Relaxed structures from a DFT study of 1,2,4-triazole adsorbed on TiN(111), with a full layer of O in the places of the next N, and H on one O in three

They can include metastable forms and reference structures, such as a clean host or a free molecule. Learned potentials proposed many of the starting structures, and made any amorphous part.

A slab (C2H7N39O24Ti48), relaxed in r2SCAN+rVV10 with the first 48 atoms held:
120
Lattice="10.3475 0 0 -5.1737 8.9612 0 0 0 31" pbc="T T F"
O 1.725 0 5
O 6.898 0 5
O -0.862 1.494 5
O 4.311 1.494 5
O 1.725 2.987 5
O 6.898 2.987 5
O -0.862 4.481 5
O 4.311 4.481 5
O -3.449 5.974 5
O 1.725 5.974 5
O -0.862 7.468 5
O 4.311 7.468 5
Ti 3.449 0 5.95
Ti 8.623 0 5.95
Ti 0.862 1.494 5.95
Ti 6.036 1.494 5.95
Ti -1.725 2.987 5.95
Ti 3.449 2.987 5.95
Ti 0.862 4.481 5.95
Ti 6.036 4.481 5.95
Ti -1.725 5.974 5.95
Ti 3.449 5.974 5.95
Ti -4.311 7.468 5.95
Ti 0.862 7.468 5.95
N 0 0 7.17
N 5.174 0 7.17
N 2.587 1.494 7.17
N 7.761 1.494 7.17
N 0 2.987 7.17
N 5.174 2.987 7.17
N -2.587 4.481 7.17
N 2.587 4.481 7.17
N 0 5.974 7.17
N 5.174 5.974 7.17
N -2.587 7.468 7.17
N 2.587 7.468 7.17
Ti 1.725 0 8.389
Ti 6.898 0 8.389
Ti -0.862 1.494 8.389
Ti 4.311 1.494 8.389
Ti 1.725 2.987 8.389
Ti 6.898 2.987 8.389
Ti -0.862 4.481 8.389
Ti 4.311 4.481 8.389
Ti -3.449 5.974 8.389
Ti 1.725 5.974 8.389
Ti -0.862 7.468 8.389
Ti 4.311 7.468 8.389
N 0.862 1.493 9.616
N 6.033 1.5 9.616
N -1.717 2.987 9.615
N 3.452 2.986 9.618
N 0.863 4.474 9.616
N 6.035 4.482 9.614
N -1.722 5.976 9.614
N 3.447 5.979 9.617
N -4.31 7.466 9.615
N 0.863 7.47 9.616
N -1.725 8.959 9.611
N 3.445 8.96 9.615
Ti 5.176 0.006 10.833
Ti 2.588 1.491 10.844
Ti 7.757 1.5 10.848
Ti 0.009 2.979 10.847
Ti 7.762 4.473 10.832
Ti 0.009 5.967 10.838
Ti 5.162 5.972 10.832
Ti 5.169 8.951 10.841
Ti 5.181 3.006 10.857
Ti 2.593 4.482 10.85
Ti -2.586 7.465 10.853
Ti 2.584 7.468 10.856
N 1.74 0.003 12.054
N -0.855 1.506 12.07
N 4.311 1.491 12.076
N 1.709 2.992 12.072
N 6.889 2.977 12.06
N -0.864 4.479 12.075
N 4.314 4.469 12.073
N -3.447 5.976 12.057
N 1.724 5.984 12.064
N -0.874 7.47 12.063
N 4.31 7.465 12.077
N 1.735 8.948 12.07
Ti 6.066 1.419 13.248
Ti 6.097 4.5 13.207
Ti 3.444 5.914 13.216
Ti -4.302 7.529 13.239
Ti 0.782 7.472 13.246
Ti 3.45 0.009 13.315
Ti 8.668 0.073 13.259
Ti 0.9 1.428 13.253
Ti 3.369 2.983 13.253
Ti 8.539 3.001 13.254
Ti 0.904 4.552 13.262
Ti -1.709 5.962 13.299
O 2.588 1.489 14.274
O 7.759 1.492 14.266
O -2.589 4.492 14.276
O 2.587 4.477 14.277
O -0.007 5.97 14.273
O -2.591 7.453 14.288
O -0.006 8.959 14.273
O 5.17 8.953 14.275
O -0.004 2.986 14.385
O 5.178 2.986 14.386
O 5.179 5.973 14.36
O 2.582 7.467 14.385
H -0.01 2.976 15.347
H 5.202 2.972 15.348
H 2.564 7.469 15.347
H 5.331 5.972 15.372
H -2.841 7.057 15.929
N 5.938 6.078 16.845
N -3.21 6.693 16.828
C 5.785 5.741 18.119
C -2.706 6.697 18.064
H -1.751 7.135 18.306
H 4.906 5.224 18.47
N 6.813 6.103 18.912

A slab (C2H7N39O24Ti48), relaxed in r2SCAN+rVV10 with the first 48 atoms held:
120
Lattice="10.3475 0 0 -5.1737 8.9612 0 0 0 31" pbc="T T F"
O 1.725 0 5
O 6.898 0 5
O -0.862 1.494 5
O 4.311 1.494 5
O 1.725 2.987 5
O 6.898 2.987 5
O -0.862 4.481 5
O 4.311 4.481 5
O -3.449 5.974 5
O 1.725 5.974 5
O -0.862 7.468 5
O 4.311 7.468 5
Ti 3.449 0 5.95
Ti 8.623 0 5.95
Ti 0.862 1.494 5.95
Ti 6.036 1.494 5.95
Ti -1.725 2.987 5.95
Ti 3.449 2.987 5.95
Ti 0.862 4.481 5.95
Ti 6.036 4.481 5.95
Ti -1.725 5.974 5.95
Ti 3.449 5.974 5.95
Ti -4.311 7.468 5.95
Ti 0.862 7.468 5.95
N 0 0 7.17
N 5.174 0 7.17
N 2.587 1.494 7.17
N 7.761 1.494 7.17
N 0 2.987 7.17
N 5.174 2.987 7.17
N -2.587 4.481 7.17
N 2.587 4.481 7.17
N 0 5.974 7.17
N 5.174 5.974 7.17
N -2.587 7.468 7.17
N 2.587 7.468 7.17
Ti 1.725 0 8.389
Ti 6.898 0 8.389
Ti -0.862 1.494 8.389
Ti 4.311 1.494 8.389
Ti 1.725 2.987 8.389
Ti 6.898 2.987 8.389
Ti -0.862 4.481 8.389
Ti 4.311 4.481 8.389
Ti -3.449 5.974 8.389
Ti 1.725 5.974 8.389
Ti -0.862 7.468 8.389
Ti 4.311 7.468 8.389
N 0.862 1.498 9.616
N 6.035 1.497 9.616
N -1.72 2.988 9.616
N 3.454 2.988 9.616
N 0.86 4.478 9.614
N 6.033 4.478 9.615
N -1.727 5.978 9.617
N 3.448 5.978 9.615
N -4.308 7.469 9.616
N 0.865 7.467 9.615
N -1.727 8.957 9.614
N 3.447 8.959 9.613
Ti 5.173 0 10.838
Ti 10.345 0.002 10.839
Ti 2.588 1.493 10.839
Ti 7.761 1.497 10.837
Ti 2.587 4.479 10.836
Ti 7.76 4.478 10.842
Ti -0.003 5.974 10.838
Ti 5.172 5.975 10.841
Ti 0.001 2.99 10.857
Ti 5.178 2.985 10.856
Ti -2.588 7.469 10.856
Ti 2.588 7.47 10.857
N -0.858 1.502 12.068
N 4.314 1.502 12.066
N 1.71 2.986 12.069
N 6.886 2.989 12.07
N -0.856 4.47 12.07
N 4.315 4.474 12.072
N -3.443 5.983 12.071
N 1.73 5.982 12.067
N -0.873 7.468 12.072
N 4.302 7.462 12.065
N -3.442 8.949 12.071
N 1.728 8.952 12.063
Ti 8.662 0.041 13.239
Ti 6.068 1.427 13.235
Ti 3.368 2.99 13.246
Ti 8.546 2.987 13.245
Ti 3.497 0.07 13.26
Ti 0.902 1.421 13.252
Ti 0.904 4.552 13.255
Ti 6.077 4.552 13.258
Ti -1.683 5.904 13.253
Ti 3.48 5.921 13.271
Ti 0.797 7.467 13.262
Ti 5.953 7.47 13.255
O 10.342 0.001 14.271
O 2.586 1.491 14.269
O 7.757 1.487 14.302
O 2.585 4.475 14.27
O 7.758 4.475 14.275
O -0.001 5.97 14.27
O 5.173 5.97 14.272
O 0.007 8.96 14.275
O 0.001 2.984 14.385
O 5.168 2.984 14.384
O -2.588 7.465 14.385
O 2.583 7.464 14.353
H 0.027 2.993 15.347
H 5.123 2.989 15.346
H -2.59 7.463 15.348
H 2.537 7.579 15.368
H 7.623 1.054 15.944
N 7.536 0.553 16.849
N 2.399 8.166 16.849
C 7.372 0.982 18.105
C 2.253 7.855 18.128
H 7.314 2.027 18.367
H 2.239 6.831 18.465
N 2.125 8.921 18.944

A slab (C2H7N39O24Ti48), relaxed in r2SCAN+rVV10 with the first 48 atoms held:
120
Lattice="10.3475 0 0 -5.1737 8.9612 0 0 0 31" pbc="T T F"
O 1.725 0 5
O 6.898 0 5
O -0.862 1.494 5
O 4.311 1.494 5
O 1.725 2.987 5
O 6.898 2.987 5
O -0.862 4.481 5
O 4.311 4.481 5
O -3.449 5.974 5
O 1.725 5.974 5
O -0.862 7.468 5
O 4.311 7.468 5
Ti 3.449 0 5.95
Ti 8.623 0 5.95
Ti 0.862 1.494 5.95
Ti 6.036 1.494 5.95
Ti -1.725 2.987 5.95
Ti 3.449 2.987 5.95
Ti 0.862 4.481 5.95
Ti 6.036 4.481 5.95
Ti -1.725 5.974 5.95
Ti 3.449 5.974 5.95
Ti -4.311 7.468 5.95
Ti 0.862 7.468 5.95
N 0 0 7.17
N 5.174 0 7.17
N 2.587 1.494 7.17
N 7.761 1.494 7.17
N 0 2.987 7.17
N 5.174 2.987 7.17
N -2.587 4.481 7.17
N 2.587 4.481 7.17
N 0 5.974 7.17
N 5.174 5.974 7.17
N -2.587 7.468 7.17
N 2.587 7.468 7.17
Ti 1.725 0 8.389
Ti 6.898 0 8.389
Ti -0.862 1.494 8.389
Ti 4.311 1.494 8.389
Ti 1.725 2.987 8.389
Ti 6.898 2.987 8.389
Ti -0.862 4.481 8.389
Ti 4.311 4.481 8.389
Ti -3.449 5.974 8.389
Ti 1.725 5.974 8.389
Ti -0.862 7.468 8.389
Ti 4.311 7.468 8.389
N 0.859 1.497 9.614
N 6.035 1.498 9.615
N -1.723 2.99 9.616
N 3.454 2.988 9.614
N 0.86 4.477 9.613
N 6.034 4.479 9.615
N -1.727 5.977 9.617
N 3.45 5.978 9.617
N -4.308 7.467 9.618
N 0.869 7.467 9.615
N -1.727 8.956 9.612
N 3.447 8.957 9.614
Ti 10.345 -0.001 10.839
Ti 2.584 1.493 10.83
Ti 7.762 1.493 10.841
Ti 2.586 4.481 10.838
Ti 7.757 4.481 10.846
Ti 0 5.975 10.838
Ti 5.174 5.974 10.849
Ti 0.001 8.958 10.831
Ti -0.001 2.987 10.853
Ti 5.178 2.991 10.856
Ti -2.585 7.468 10.856
Ti 2.591 7.467 10.857
N -0.858 1.502 12.067
N 4.319 1.5 12.057
N 1.711 2.989 12.063
N 6.881 2.989 12.074
N -0.858 4.474 12.071
N 4.322 4.469 12.072
N -3.446 5.978 12.081
N 1.732 5.982 12.067
N -0.874 7.463 12.065
N 4.303 7.468 12.076
N -3.447 8.948 12.064
N 1.733 8.951 12.068
Ti 3.488 0.059 13.234
Ti 0.902 1.425 13.238
Ti 3.379 2.991 13.238
Ti 8.541 2.984 13.242
Ti 0.784 7.467 13.244
Ti 8.67 0.068 13.258
Ti 6.077 1.433 13.253
Ti 6.074 4.541 13.288
Ti 0.904 4.553 13.251
Ti -1.69 5.911 13.268
Ti 3.489 5.902 13.251
Ti 5.966 7.464 13.267
O 2.588 1.486 14.238
O 0.008 0.007 14.295
O 7.761 1.487 14.273
O -2.581 4.472 14.276
O 2.582 4.469 14.276
O 0.004 5.972 14.274
O 5.166 5.973 14.278
O 0.001 8.956 14.257
O -0.006 2.99 14.386
O 5.155 2.963 14.396
O -2.58 7.477 14.385
O 2.586 7.463 14.386
H -0.098 3.054 15.341
H 2.593 7.441 15.347
H 5.032 2.839 15.358
H -2.516 7.633 15.351
H 1.102 0.696 16.79
H -0.109 8.937 16.83
C 4.128 0.504 16.883
N 2.081 0.886 16.944
N 4.032 1.857 16.93
N -2.203 8.828 16.872
C 2.725 2.057 16.953
H 2.231 3.016 16.953

A slab (C2H7N39O24Ti48), relaxed in r2SCAN+rVV10 with the first 48 atoms held:
120
Lattice="10.3475 0 0 -5.1737 8.9612 0 0 0 31" pbc="T T F"
O 1.725 0 5
O 6.898 0 5
O -0.862 1.494 5
O 4.311 1.494 5
O 1.725 2.987 5
O 6.898 2.987 5
O -0.862 4.481 5
O 4.311 4.481 5
O -3.449 5.974 5
O 1.725 5.974 5
O -0.862 7.468 5
O 4.311 7.468 5
Ti 3.449 0 5.95
Ti 8.623 0 5.95
Ti 0.862 1.494 5.95
Ti 6.036 1.494 5.95
Ti -1.725 2.987 5.95
Ti 3.449 2.987 5.95
Ti 0.862 4.481 5.95
Ti 6.036 4.481 5.95
Ti -1.725 5.974 5.95
Ti 3.449 5.974 5.95
Ti -4.311 7.468 5.95
Ti 0.862 7.468 5.95
N 0 0 7.17
N 5.174 0 7.17
N 2.587 1.494 7.17
N 7.761 1.494 7.17
N 0 2.987 7.17
N 5.174 2.987 7.17
N -2.587 4.481 7.17
N 2.587 4.481 7.17
N 0 5.974 7.17
N 5.174 5.974 7.17
N -2.587 7.468 7.17
N 2.587 7.468 7.17
Ti 1.725 0 8.389
Ti 6.898 0 8.389
Ti -0.862 1.494 8.389
Ti 4.311 1.494 8.389
Ti 1.725 2.987 8.389
Ti 6.898 2.987 8.389
Ti -0.862 4.481 8.389
Ti 4.311 4.481 8.389
Ti -3.449 5.974 8.389
Ti 1.725 5.974 8.389
Ti -0.862 7.468 8.389
Ti 4.311 7.468 8.389
N 0.861 1.498 9.616
N 6.035 1.497 9.616
N -1.721 2.989 9.616
N 3.454 2.987 9.617
N 0.861 4.478 9.614
N 6.033 4.476 9.614
N -1.727 5.979 9.616
N 3.447 5.977 9.615
N -4.308 7.469 9.615
N 0.866 7.468 9.615
N -1.725 8.958 9.615
N 3.448 8.958 9.613
Ti 0.003 0.002 10.836
Ti 5.175 -0.001 10.841
Ti 2.585 1.491 10.841
Ti 7.764 1.493 10.838
Ti -2.588 4.481 10.839
Ti 2.589 4.478 10.838
Ti -0.002 5.974 10.836
Ti 5.174 5.973 10.838
Ti 0.002 2.99 10.857
Ti 5.175 2.987 10.856
Ti -2.591 7.471 10.856
Ti 2.588 7.47 10.857
N -0.857 1.502 12.068
N 4.316 1.503 12.071
N 1.712 2.987 12.069
N 6.884 2.988 12.071
N -0.856 4.468 12.069
N 4.317 4.472 12.073
N -3.443 5.981 12.065
N 1.728 5.983 12.067
N -0.87 7.468 12.072
N 4.301 7.466 12.062
N -3.441 8.952 12.07
N 1.724 8.951 12.065
Ti 8.639 0.054 13.238
Ti 0.901 1.428 13.244
Ti -1.681 5.905 13.245
Ti 5.962 7.462 13.234
Ti 3.491 0.072 13.258
Ti 6.08 1.423 13.255
Ti 3.367 2.988 13.253
Ti 8.54 2.986 13.252
Ti 0.903 4.552 13.255
Ti 6.073 4.558 13.26
Ti 3.481 5.918 13.262
Ti 0.801 7.469 13.272
O 2.583 1.489 14.275
O 7.764 1.49 14.271
O 2.584 4.478 14.27
O 7.759 4.479 14.269
O -0.004 5.97 14.271
O 5.17 5.98 14.275
O -0.004 8.96 14.272
O 5.17 8.957 14.3
O -0.003 2.987 14.385
O 5.172 2.986 14.384
O -2.587 7.462 14.383
O 2.586 7.464 14.354
H -0.009 3.014 15.347
H 5.172 2.984 15.347
H -2.561 7.427 15.344
H 2.708 7.485 15.37
H 4.856 8.635 15.938
N 4.465 8.317 16.846
N 3.281 7.67 16.85
C 3.086 7.397 18.131
C 4.918 8.401 18.101
H -4.498 8.878 18.36
H 2.208 6.872 18.472
N 4.072 7.829 18.945

A slab (C2H7N39O24Ti48), relaxed in rev-vdW-DF2 with the first 48 atoms held:
120
Lattice="10.362 0 0 -5.181 8.9737 0 0 0 31.0434" pbc="T T F"
O 1.727 0 5.007
O 6.908 0 5.007
O -0.863 1.496 5.007
O 4.317 1.496 5.007
O 1.727 2.991 5.007
O 6.908 2.991 5.007
O -0.863 4.487 5.007
O 4.317 4.487 5.007
O -3.454 5.982 5.007
O 1.727 5.982 5.007
O -0.863 7.479 5.007
O 4.317 7.479 5.007
Ti 3.454 0 5.958
Ti 8.635 0 5.958
Ti 0.863 1.496 5.958
Ti 6.045 1.496 5.958
Ti -1.727 2.991 5.958
Ti 3.454 2.991 5.958
Ti 0.863 4.487 5.958
Ti 6.045 4.487 5.958
Ti -1.727 5.982 5.958
Ti 3.454 5.982 5.958
Ti -4.317 7.479 5.958
Ti 0.863 7.479 5.958
N 0 0 7.18
N 5.181 0 7.18
N 2.591 1.496 7.18
N 7.772 1.496 7.18
N 0 2.991 7.18
N 5.181 2.991 7.18
N -2.591 4.487 7.18
N 2.591 4.487 7.18
N 0 5.982 7.18
N 5.181 5.982 7.18
N -2.591 7.479 7.18
N 2.591 7.479 7.18
Ti 1.727 0 8.401
Ti 6.908 0 8.401
Ti -0.863 1.496 8.401
Ti 4.317 1.496 8.401
Ti 1.727 2.991 8.401
Ti 6.908 2.991 8.401
Ti -0.863 4.487 8.401
Ti 4.317 4.487 8.401
Ti -3.454 5.982 8.401
Ti 1.727 5.982 8.401
Ti -0.863 7.479 8.401
Ti 4.317 7.479 8.401
N 0.862 1.5 9.629
N 6.043 1.499 9.629
N -1.723 2.993 9.629
N 3.459 2.991 9.63
N 0.862 4.484 9.628
N 6.042 4.483 9.628
N -1.729 5.988 9.629
N 3.452 5.985 9.628
N -4.314 7.479 9.629
N 0.868 7.479 9.628
N -1.728 8.97 9.628
N 3.453 8.971 9.626
Ti 0.003 0.002 10.851
Ti 5.182 0 10.855
Ti 2.588 1.494 10.856
Ti 7.775 1.496 10.853
Ti 0.002 2.994 10.872
Ti 5.182 2.991 10.871
Ti -2.591 4.488 10.854
Ti 2.592 4.485 10.853
Ti -0.002 5.983 10.85
Ti 5.181 5.982 10.853
Ti -2.594 7.481 10.871
Ti 2.592 7.48 10.871
N -0.858 1.505 12.082
N 4.322 1.506 12.086
N 1.715 2.992 12.084
N 6.894 2.992 12.085
N -0.857 4.475 12.083
N 4.323 4.478 12.087
N -3.448 5.989 12.081
N 1.731 5.992 12.081
N -0.871 7.479 12.087
N 4.308 7.476 12.077
N -3.446 8.964 12.085
N 1.727 8.963 12.078
Ti 3.496 0.071 13.275
Ti 8.651 0.053 13.251
Ti 0.902 1.431 13.262
Ti 6.088 1.426 13.272
Ti 3.373 2.992 13.27
Ti 8.553 2.989 13.268
Ti 0.904 4.558 13.271
Ti 6.081 4.563 13.276
Ti -1.685 5.915 13.263
Ti 3.484 5.928 13.28
Ti 0.803 7.478 13.288
Ti 5.97 7.473 13.254
O 2.586 1.491 14.301
O 7.775 1.491 14.297
O 2.587 4.484 14.296
O 7.77 4.485 14.295
O -0.004 5.978 14.297
O 5.177 5.988 14.301
O -0.002 8.972 14.298
O 5.177 8.969 14.328
O -0.003 2.992 14.41
O 5.18 2.99 14.41
O -2.591 7.472 14.409
O 2.589 7.475 14.378
H -0.009 3.025 15.382
H 5.179 2.986 15.383
H -2.566 7.439 15.381
H 2.698 7.522 15.407
H 4.834 8.726 15.978
N 3.232 7.784 16.893
N 4.406 8.458 16.898
C 2.971 7.607 18.187
C 4.792 8.655 18.17
H 0.523 0.204 18.44
H 2.079 7.088 18.525
N 3.907 8.129 19.015

A slab (C2H7N39O24Ti48), relaxed in vdW-DF2 with the first 48 atoms held:
120
Lattice="10.6041 0 0 -5.3021 9.1834 0 0 0 31.7688" pbc="T T F"
O 1.768 0 5.124
O 7.069 0 5.124
O -0.883 1.531 5.124
O 4.418 1.531 5.124
O 1.768 3.061 5.124
O 7.069 3.061 5.124
O -0.883 4.592 5.124
O 4.418 4.592 5.124
O -3.535 6.122 5.124
O 1.768 6.122 5.124
O -0.883 7.653 5.124
O 4.418 7.653 5.124
Ti 3.534 0 6.098
Ti 8.837 0 6.098
Ti 0.883 1.531 6.098
Ti 6.186 1.531 6.098
Ti -1.768 3.061 6.098
Ti 3.534 3.061 6.098
Ti 0.883 4.592 6.098
Ti 6.186 4.592 6.098
Ti -1.768 6.122 6.098
Ti 3.534 6.122 6.098
Ti -4.418 7.653 6.098
Ti 0.883 7.653 6.098
N 0 0 7.348
N 5.302 0 7.348
N 2.651 1.531 7.348
N 7.953 1.531 7.348
N 0 3.061 7.348
N 5.302 3.061 7.348
N -2.651 4.592 7.348
N 2.651 4.592 7.348
N 0 6.122 7.348
N 5.302 6.122 7.348
N -2.651 7.653 7.348
N 2.651 7.653 7.348
Ti 1.768 0 8.597
Ti 7.069 0 8.597
Ti -0.883 1.531 8.597
Ti 4.418 1.531 8.597
Ti 1.768 3.061 8.597
Ti 7.069 3.061 8.597
Ti -0.883 4.592 8.597
Ti 4.418 4.592 8.597
Ti -3.535 6.122 8.597
Ti 1.768 6.122 8.597
Ti -0.883 7.653 8.597
Ti 4.418 7.653 8.597
N 3.533 9.18 9.85
N 0.882 1.536 9.852
N 6.184 1.535 9.853
N -1.762 3.063 9.852
N 3.54 3.061 9.853
N 0.882 4.588 9.851
N 6.182 4.587 9.851
N -1.769 6.128 9.852
N 3.532 6.126 9.851
N -4.414 7.654 9.852
N 0.889 7.654 9.852
N -1.768 9.179 9.852
Ti 0.003 0.002 11.095
Ti 2.648 1.529 11.101
Ti 7.956 1.531 11.097
Ti 0.002 3.065 11.131
Ti 5.304 3.062 11.13
Ti -2.651 4.592 11.098
Ti 2.654 4.59 11.098
Ti -0.002 6.124 11.096
Ti 5.301 6.122 11.098
Ti -2.654 7.657 11.13
Ti 2.653 7.655 11.132
Ti 0.002 9.182 11.101
N -0.879 1.538 12.363
N 4.422 1.539 12.367
N 1.757 3.061 12.366
N 7.057 3.062 12.367
N -0.878 4.581 12.365
N 4.423 4.584 12.369
N -3.53 6.128 12.362
N 1.771 6.13 12.364
N -0.891 7.653 12.368
N 4.41 7.651 12.359
N -3.528 9.175 12.366
N 1.767 9.175 12.362
Ti 3.583 0.082 13.587
Ti 8.863 0.066 13.566
Ti 0.927 1.452 13.575
Ti 6.237 1.451 13.585
Ti 3.44 3.062 13.583
Ti 8.741 3.06 13.582
Ti 0.931 4.674 13.584
Ti 6.228 4.68 13.589
Ti -1.718 6.044 13.575
Ti 3.573 6.053 13.592
Ti 0.807 7.653 13.6
Ti 6.098 7.651 13.565
O 2.647 1.526 14.61
O 7.957 1.528 14.605
O 2.648 4.589 14.605
O 7.951 4.591 14.604
O -0.003 6.118 14.606
O 5.299 6.127 14.609
O -0.003 9.182 14.607
O 5.298 9.18 14.634
O -0.003 3.062 14.724
O 5.301 3.06 14.724
O -2.651 7.647 14.723
O 2.649 7.649 14.696
H -0.008 3.086 15.694
H 5.3 3.057 15.694
H -2.629 7.618 15.692
H 2.739 7.676 15.696
H 4.979 8.874 16.429
N 3.373 7.912 17.334
N 4.583 8.562 17.326
C 3.185 7.649 18.629
C 5.046 8.652 18.594
H -4.624 9.123 18.849
H 2.308 7.135 18.983
N 4.189 8.086 19.446
